Relaxed surfaces of Ba3Nb5O15 (P4/mbm)

Miller indices refer to the conventional cell with roughly a = 12.8 Å, c = 4.0 Å. A slab's termination, or an adsorbate's site, needn't be the most stable one. Unless it was free, the lattice is the bulk crystal's, which may come from another functional.

A (110) slab (12 Ba, 20 Nb and 60 O atoms), relaxed in r2SCAN+rVV10:
92
Lattice="3.9793 0 0 0 17.828 0 0 0 33.628" pbc="T T F"
O 1.99 16.117 7.679
Ba 0 17.634 7.881
O 1.99 13.161 8.365
O 1.99 6.666 8.731
O 1.99 1.137 8.779
Nb 1.99 14.876 9.046
O 0 15.263 9.219
O 1.99 9.553 9.269
O 0 11.46 9.261
Nb 1.99 11.424 9.368
Ba 0 5.122 9.607
Nb 1.99 7.817 10.145
O 0 7.843 10.357
O 0 1.089 10.564
Nb 1.99 1.483 10.595
O 1.99 3.331 10.696
O 1.99 14.997 11.014
O 1.99 6.008 11.171
O 1.99 11.791 11.174
O 1.99 0.472 12.298
O 1.99 8.529 12.304
O 0 13.479 12.287
O 0 4.476 12.37
Nb 1.99 4.606 12.446
Nb 1.99 13.503 12.397
Ba 0 10.428 12.621
Ba 0 16.432 12.585
O 1.99 3.097 13.74
O 1.99 12.071 13.741
O 1.99 14.846 13.743
O 1.99 5.802 13.942
Nb 1.99 7.8 14.062
O 0 1.151 14.229
Nb 1.99 1.208 14.226
O 0 7.812 14.164
O 1.99 9.621 14.899
O 1.99 17.187 14.927
Ba 0 4.337 15.387
Nb 1.99 11.538 15.62
O 0 11.503 15.653
O 0 15.29 15.71
Nb 1.99 15.271 15.723
O 1.99 1.882 16.135
O 1.99 7.175 16.164
O 1.99 13.395 16.358
Ba 0 8.934 16.774
Ba 0 0.02 16.854
O 1.99 4.481 17.27
O 1.99 10.796 17.493
O 1.99 16.089 17.464
O 0 6.376 17.918
Nb 1.99 6.357 17.905
O 0 2.589 17.975
Nb 1.99 2.624 18.008
Ba 0 13.251 18.241
O 1.99 0.707 18.729
O 1.99 8.273 18.701
O 0 10.065 19.399
Nb 1.99 10.122 19.402
O 0 16.726 19.464
Nb 1.99 16.714 19.566
O 1.99 14.716 19.686
O 1.99 3.157 19.887
O 1.99 5.932 19.885
O 1.99 12.011 19.888
Ba 0 1.514 21.007
Ba 0 7.518 21.043
Nb 1.99 4.589 21.231
Nb 1.99 13.52 21.182
O 0 4.565 21.341
O 1.99 9.386 21.33
O 0 13.39 21.258
O 1.99 17.443 21.324
O 1.99 2.877 22.454
O 1.99 14.922 22.457
O 1.99 6.083 22.614
O 1.99 12.245 22.932
Nb 1.99 10.397 23.033
O 0 10.003 23.063
O 0 16.757 23.271
Nb 1.99 16.731 23.483
Ba 0 14.036 24.021
Nb 1.99 2.51 24.26
O 1.99 0.639 24.359
O 0 2.546 24.367
O 0 6.349 24.409
Nb 1.99 5.962 24.582
O 1.99 10.051 24.849
O 1.99 15.58 24.897
O 1.99 4.247 25.263
Ba 0 8.72 25.747
O 1.99 7.203 25.949

A (110) slab (12 Ba, 20 Nb and 60 O atoms), relaxed in r2SCAN+rVV10 with the first 49 atoms held:
92
Lattice="3.9793 0 0 0 17.828 0 0 0 33.4953" pbc="T T F"
Nb 1.99 11.504 12.105
Nb 1.99 15.238 12.105
Ba 0 4.457 12.339
O 1.99 9.552 12.75
O 1.99 17.19 12.75
O 0 1.163 13.454
Nb 1.99 1.211 13.484
Nb 1.99 7.703 13.484
O 0 7.751 13.454
O 1.99 3.126 13.887
O 1.99 5.788 13.887
O 1.99 11.908 14.02
O 1.99 14.834 14.02
O 1.99 0.528 15.351
O 0 4.457 15.351
Nb 1.99 4.457 15.351
O 1.99 8.386 15.351
Ba 0 10.36 15.351
O 0 13.371 15.351
Nb 1.99 13.371 15.351
Ba 0 16.382 15.351
O 1.99 11.908 16.681
O 1.99 14.834 16.681
O 1.99 3.126 16.814
O 1.99 5.788 16.814
O 0 1.163 17.248
Nb 1.99 1.211 17.218
Nb 1.99 7.703 17.218
O 0 7.751 17.248
O 1.99 9.552 17.951
O 1.99 17.19 17.951
Ba 0 4.457 18.362
O 0 11.474 18.645
Nb 1.99 11.504 18.597
Nb 1.99 15.238 18.597
O 0 15.268 18.645
O 1.99 1.856 19.17
O 1.99 7.058 19.17
O 1.99 13.371 19.279
Ba 0 0 19.808
Ba 0 8.914 19.808
O 1.99 4.457 20.336
O 1.99 10.77 20.446
O 1.99 15.972 20.446
O 0 2.56 20.971
Nb 1.99 2.59 21.019
Nb 1.99 6.324 21.019
O 0 6.354 20.971
Ba 0 13.371 21.253
O 1.99 11.924 7.79
O 1.99 14.818 7.79
O 0 10.009 8.32
O 0 16.733 8.32
Nb 1.99 10.23 8.388
Nb 1.99 16.511 8.388
O 1.99 0.834 8.797
O 1.99 8.08 8.797
Ba 0 13.371 9.016
Nb 1.99 2.492 9.698
O 0 2.58 9.711
O 0 6.334 9.711
Nb 1.99 6.422 9.698
O 1.99 4.457 9.754
O 1.99 10.647 10.233
O 1.99 16.095 10.233
Ba 0 0.004 10.91
Ba 0 8.91 10.91
O 1.99 13.371 11.339
O 1.99 1.931 11.498
O 1.99 6.983 11.498
O 0 11.446 12.053
O 0 15.296 12.053
O 1.99 0.598 21.6
O 1.99 8.316 21.6
O 0 10.22 22.354
O 0 16.522 22.354
Nb 1.99 9.972 22.543
Nb 1.99 16.77 22.543
O 1.99 3.001 22.832
O 1.99 5.913 22.832
O 1.99 12.068 23.078
O 1.99 14.674 23.078
O 0 4.457 24.218
O 1.99 9.268 24.186
O 1.99 17.474 24.186
Ba 0 1.665 24.291
Ba 0 7.249 24.291
Nb 1.99 13.371 24.325
Nb 1.99 4.457 24.526
O 0 13.371 24.797
O 1.99 2.92 25.523
O 1.99 5.994 25.523

A (101) slab (18 Ba, 30 Nb and 90 O atoms), relaxed in r2SCAN+rVV10 with the first 58 atoms held:
138
Lattice="12.6063 0 0 0 13.2194 0 0 0 28.5629" pbc="T T F"
O 0.861 0.115 11.966
O 6.397 13.132 12.03
Ba 10.477 6.376 12.076
O 7.291 5.896 12.228
Nb 11.631 12.453 12.244
O 3.525 12.367 12.272
O 0.988 4.906 12.54
Nb 5.328 11.568 12.524
O 9.828 11.654 12.497
Ba 4.174 4.426 12.692
O 0.094 10.889 12.738
O 7.165 10.687 12.802
O 9.974 3.338 13.035
Nb 8.991 9.935 13.039
O 4.539 9.827 13.073
Ba 0 2.396 13.333
O 6.303 2.396 13.333
Nb 0 9.005 13.333
O 1.976 9.095 13.305
O 10.631 8.916 13.361
O 2.633 1.454 13.63
Nb 3.615 8.076 13.626
O 8.067 8.184 13.592
O 12.512 7.121 13.927
O 5.442 7.323 13.864
Ba 8.432 0.365 13.974
Nb 7.278 6.442 14.142
O 11.618 13.105 14.125
O 2.778 6.356 14.169
Nb 0.975 5.558 14.421
O 9.081 5.644 14.394
O 5.315 12.115 14.438
O 6.209 4.879 14.635
Ba 2.129 11.635 14.589
O 11.745 4.676 14.699
Nb 9.919 3.924 14.937
O 8.936 10.546 14.933
O 1.764 3.816 14.971
Nb 6.303 2.995 15.23
O 4.327 3.084 15.202
O 0 9.604 15.23
Ba 6.303 9.604 15.23
O 8.279 2.905 15.258
Nb 2.688 2.065 15.524
O 10.843 2.173 15.489
O 3.671 8.662 15.527
O 6.397 1.111 15.825
O 0.861 1.313 15.761
Ba 10.477 7.574 15.871
Nb 11.631 0.432 16.039
O 7.291 7.094 16.023
O 3.525 0.345 16.066
O 0.988 6.104 16.335
Nb 5.328 12.766 16.318
O 9.828 12.852 16.291
Ba 4.174 5.624 16.487
O 0.094 12.087 16.533
O 7.165 11.885 16.597
O 12.046 12.28 7.55
O 9.841 10.482 8.607
Nb 11.663 10.959 8.665
O 7.441 9.376 8.821
O 0.537 9.737 8.772
O 1.219 3.425 8.882
Ba 3.815 2.514 9.026
O 11.008 8.007 9.041
Ba 12.531 1.125 9.21
O 2.315 7.785 9.189
O 10.079 2.022 9.3
Nb 9.024 8.713 9.324
O 6.154 1.138 9.602
Nb 0.214 7.884 9.582
O 5.449 6.402 9.686
O 8.296 6.921 9.816
Ba 7.554 12.051 9.831
O 2.597 0.356 9.865
O 0.302 6.026 9.909
Nb 3.603 6.638 9.98
O 2.996 4.929 10.279
O 11.805 11.865 10.281
Nb 0.885 4.212 10.52
Nb 7.345 5.294 10.463
O 6.165 3.768 10.644
O 8.95 4.358 10.554
Ba 2.418 10.688 10.621
O 5.299 10.904 10.718
O 11.754 3.563 10.868
Nb 9.891 2.588 10.984
O 9.02 9.274 11.107
Nb 6.293 1.781 11.332
O 1.789 2.624 11.292
O 0.079 8.426 11.323
Ba 6.298 8.506 11.306
O 8.253 1.703 11.451
O 4.324 1.931 11.471
O 10.935 0.973 11.644
Nb 2.638 0.867 11.712
O 3.722 7.393 11.659
O 10.025 4.607 16.903
O 4.632 11.027 16.919
Nb 8.941 11.133 16.851
O 10.627 10.069 17.092
O 1.95 10.297 17.112
O 6.382 3.574 17.24
Nb 12.596 10.219 17.231
Ba 12.601 3.494 17.256
O 8.092 9.376 17.271
O 2.717 2.726 17.456
Nb 3.588 9.412 17.579
O 5.451 8.437 17.695
O 11.602 1.096 17.845
Ba 8.721 1.312 17.942
O 12.468 8.232 17.919
O 2.647 7.642 18.009
Nb 7.189 7.788 18.043
Nb 1.042 6.705 18.1
O 5.502 0.135 18.282
O 9.3 7.071 18.284
Nb 9.906 5.362 18.583
O 1.993 5.079 18.746
O 6.605 5.974 18.654
O 8.9 11.644 18.698
Ba 1.251 13.168 18.731
O 11.753 5.598 18.877
Nb 6.517 4.116 18.981
O 12.457 10.862 18.961
Nb 2.721 3.287 19.239
O 3.776 9.978 19.263
O 8.618 4.215 19.374
Ba 6.228 10.874 19.353
O 4.705 3.993 19.522
Ba 10.118 9.486 19.537
O 1.138 2.624 19.742
O 7.522 8.575 19.681
O 6.84 2.263 19.791
Nb 5.36 1.041 19.898
O 3.538 1.518 19.955
O 5.743 12.939 21.013

A (111) slab (18 Ba, 30 Nb and 90 O atoms), relaxed in r2SCAN+rVV10 with the first 50 atoms held:
138
Lattice="13.2194 0 0 1.1978 13.165 0 0 0 26.701" pbc="T T F"
O 10.824 3.848 11.534
Ba 6.843 8.207 11.534
O 4.813 10.431 11.534
Ba 2.782 12.654 11.534
O 1.565 7.465 11.749
O 5.896 2.87 11.794
O 10.601 12.194 11.794
Nb 3.284 6.506 12.027
Nb 13.986 9.264 12.027
O 1.105 2.584 12.307
O 5.035 5.462 12.29
O 9.882 7.448 12.307
O 13.105 11.102 12.29
Nb 6.777 4.549 12.589
Nb 12.353 12.92 12.589
O 10.135 1.417 12.754
O 8.341 3.383 12.754
Ba 12.854 5.702 12.761
O 4.303 7.984 12.808
O 2.33 10.145 12.808
O 4.557 0.695 12.876
O 8.313 11.058 12.876
O 12.874 0.4 13.35
Ba 3.615 3.301 13.35
Nb 10.225 3.301 13.35
O 7.576 6.202 13.35
Nb 4.214 9.884 13.35
Ba 10.824 9.884 13.35
O 2.673 5.908 13.825
O 13.334 8.709 13.825
Ba 7.595 0.9 13.94
O 12.109 3.22 13.947
O 10.314 5.185 13.947
O 6.098 9.622 13.893
O 4.125 11.784 13.893
Nb 0.453 2.054 14.112
Nb 9.295 6.848 14.112
O 2.195 1.14 14.411
O 6.126 4.019 14.394
O 8.543 8.665 14.411
O 11.766 12.319 14.394
Nb 3.946 0.096 14.674
Nb 7.662 10.504 14.674
O 1.334 3.732 14.907
O 11.046 7.573 14.907
O 6.863 12.303 14.952
O 9.626 2.754 15.167
Ba 5.646 7.113 15.167
O 3.615 9.337 15.167
Ba 1.585 11.56 15.167
O 4.548 6.624 7.44
O 7.128 5.373 7.905
O 2.522 8.799 7.867
O 6.321 11.377 8.043
Ba 8.33 9.78 8.119
O 10.66 0.372 8.299
O 14.245 12.204 8.331
Nb 4.205 7.981 8.492
Nb 2.008 10.569 8.57
O 10.965 8.79 8.686
O 11.827 2.722 8.754
O 2.187 4.088 8.819
Nb 12.282 0.818 8.991
O 5.72 8.942 9.004
O 9.487 4.105 9.071
O 3.654 11.133 9.071
Ba 4.809 4.395 9.182
Nb 8.278 5.565 9.211
O 5.904 1.916 9.319
Ba 1.055 6.481 9.256
O 9.412 11.946 9.258
Ba 8.488 1.478 9.458
O 8.709 7.407 9.517
Ba 11.857 11.086 9.549
O 0.904 1.538 9.598
O 11.292 6.144 9.735
Nb 5.591 11.15 9.668
Nb 11.379 4.221 9.838
O 3.744 7.052 10.053
O 1.212 9.928 10.117
Nb 1.696 3.127 10.319
Nb 10.585 8.03 10.323
O 5.341 12.902 10.287
O 13.248 4.392 10.374
O 7.304 10.575 10.406
O 11.906 0.238 10.719
O 3.44 2.36 10.687
O 7.193 5.203 10.68
O 9.76 9.731 10.832
Nb 5.181 1.313 10.91
Nb 8.854 11.621 11.057
O 12.28 8.496 11.169
O 6.879 0.232 11.252
O 2.526 4.919 11.27
O 4.691 1.71 15.437
O 13.552 6.382 15.396
O 9.4 10.979 15.43
Nb 12.724 8.14 15.717
Nb 2.068 5.393 15.809
O 12.04 10.056 15.817
O 13.233 1.512 16.035
O 3.79 4.307 15.966
O 8.575 6.437 15.982
O 7.195 2.405 16.307
Nb 11.045 11.719 16.325
O 8.859 0.249 16.364
Nb 5.511 3.404 16.356
Ba 11.889 4.333 16.472
O 3.038 6.948 16.513
O 1.229 9.068 16.542
O 7.143 9.957 16.578
O 4.495 12.749 16.605
Nb 3.096 8.833 16.929
Nb 9.014 2.062 17.133
O 6.272 5.069 17.142
O 12.744 12.346 17.172
O 1.294 4.717 17.316
Ba 2.397 2.324 17.364
Ba 9.543 8.667 17.412
Nb 8.118 5.4 17.48
O 12.125 7.931 17.476
Nb 12.511 0.855 17.634
O 10.931 1.895 17.626
O 9.378 4.038 17.613
O 5.009 8.336 17.602
Ba 6.147 0.218 17.696
O 1.976 12.451 17.782
O 4.955 2.566 17.893
O 10.634 10.948 17.95
Nb 3.671 11.663 17.975
Nb 6.223 9.661 18.178
Ba 13.192 10.139 18.532
O 8.183 1.579 18.632
O 2.879 9.926 18.556
O 8.462 6.555 18.747
O 5.476 11.327 18.771
O 0.254 1.665 18.889
O 7.539 9.186 19.235

A (001) slab (18 Ba, 30 Nb and 90 O atoms), relaxed in r2SCAN+rVV10 with the first 46 atoms held:
138
Lattice="12.6063 0 0 0 12.6063 0 0 0 25.7482" pbc="T T F"
Ba 0 0 11.879
O 6.303 0 11.879
O 9.974 0.988 11.879
Ba 4.174 2.129 11.879
O 0.988 2.633 11.879
O 7.291 3.671 11.879
Ba 10.477 4.174 11.879
O 3.671 5.315 11.879
O 0 6.303 11.879
Ba 6.303 6.303 11.879
O 8.936 7.291 11.879
Ba 2.129 8.432 11.879
O 5.315 8.936 11.879
O 11.618 9.974 11.879
Ba 8.432 10.477 11.879
O 2.633 11.618 11.879
Nb 6.303 0 13.869
O 4.327 0.094 13.869
O 1.764 0.861 13.869
Nb 9.919 0.975 13.869
O 11.745 1.764 13.869
O 6.209 1.976 13.869
Nb 0.975 2.688 13.869
O 9.081 2.778 13.869
O 2.778 3.525 13.869
Nb 7.278 3.615 13.869
O 12.512 4.327 13.869
O 5.442 4.539 13.869
Nb 3.615 5.328 13.869
O 8.067 5.442 13.869
O 10.631 6.209 13.869
Nb 0 6.303 13.869
O 1.976 6.397 13.869
O 4.539 7.165 13.869
Nb 8.991 7.278 13.869
O 7.165 8.067 13.869
O 0.094 8.279 13.869
Nb 5.328 8.991 13.869
O 9.828 9.081 13.869
O 3.525 9.828 13.869
Nb 11.631 9.919 13.869
O 6.397 10.631 13.869
O 0.861 10.843 13.869
Nb 2.688 11.631 13.869
O 10.843 11.745 13.869
O 8.279 12.512 13.869
Ba 0 0 7.843
O 6.303 0 7.821
O 0 6.303 7.821
Ba 6.303 6.303 7.843
O 10.162 1.191 7.966
Ba 3.981 2.322 8.002
O 1.191 2.444 7.966
O 7.495 3.859 7.966
Ba 10.284 3.981 8.002
O 3.859 5.112 7.966
O 8.747 7.495 7.966
Ba 2.322 8.625 8.002
O 5.112 8.747 7.966
O 11.415 10.162 7.966
Ba 8.625 10.284 8.002
O 2.444 11.415 7.966
Nb 6.303 0 9.594
Nb 0 6.303 9.594
O 4.322 0.109 9.796
Nb 9.911 0.94 9.791
O 6.194 1.981 9.796
Nb 0.94 2.695 9.791
Nb 7.243 3.608 9.791
O 12.497 4.322 9.796
Nb 3.608 5.363 9.791
O 10.626 6.194 9.796
O 1.981 6.413 9.796
Nb 8.998 7.243 9.791
O 0.109 8.284 9.796
Nb 5.363 8.998 9.791
Nb 11.666 9.911 9.791
O 6.413 10.626 9.796
Nb 2.695 11.666 9.791
O 8.284 12.497 9.796
O 1.766 0.789 9.923
O 11.817 1.766 9.923
O 5.514 4.537 9.923
O 8.069 5.514 9.923
O 4.537 7.092 9.923
O 7.092 8.069 9.923
O 0.789 10.84 9.923
O 10.84 11.817 9.923
O 9.115 2.812 9.953
O 2.812 3.491 9.953
O 9.794 9.115 9.953
O 3.491 9.794 9.953
Ba 0 0 15.879
O 9.95 0.946 15.925
O 0.946 2.656 15.925
O 7.249 3.647 15.925
O 3.647 5.357 15.925
Ba 6.303 6.303 15.879
O 8.959 7.249 15.925
O 5.357 8.959 15.925
O 11.66 9.95 15.925
O 2.656 11.66 15.925
O 6.303 0 15.991
Ba 4.111 2.193 15.996
Ba 10.414 4.111 15.996
O 0 6.303 15.991
Ba 2.193 8.496 15.996
Ba 8.496 10.414 15.996
Nb 6.303 0 17.817
Nb 9.934 0.953 17.794
Nb 0.953 2.673 17.794
Nb 7.256 3.631 17.794
Nb 3.631 5.35 17.794
Nb 0 6.303 17.817
Nb 8.976 7.256 17.794
Nb 5.35 8.976 17.794
Nb 11.653 9.934 17.794
Nb 2.673 11.653 17.794
O 1.778 0.92 17.932
O 11.686 1.778 17.932
O 8.974 2.671 17.913
O 2.671 3.632 17.913
O 5.383 4.525 17.932
O 8.081 5.383 17.932
O 4.525 7.223 17.932
O 7.223 8.081 17.932
O 9.935 8.974 17.913
O 3.632 9.935 17.913
O 0.92 10.828 17.932
O 10.828 11.686 17.932
O 4.37 0.002 18.16
O 6.302 1.933 18.16
O 12.605 4.37 18.16
O 1.933 6.305 18.16
O 10.673 6.302 18.16
O 0.002 8.236 18.16
O 6.305 10.673 18.16
O 8.236 12.605 18.16
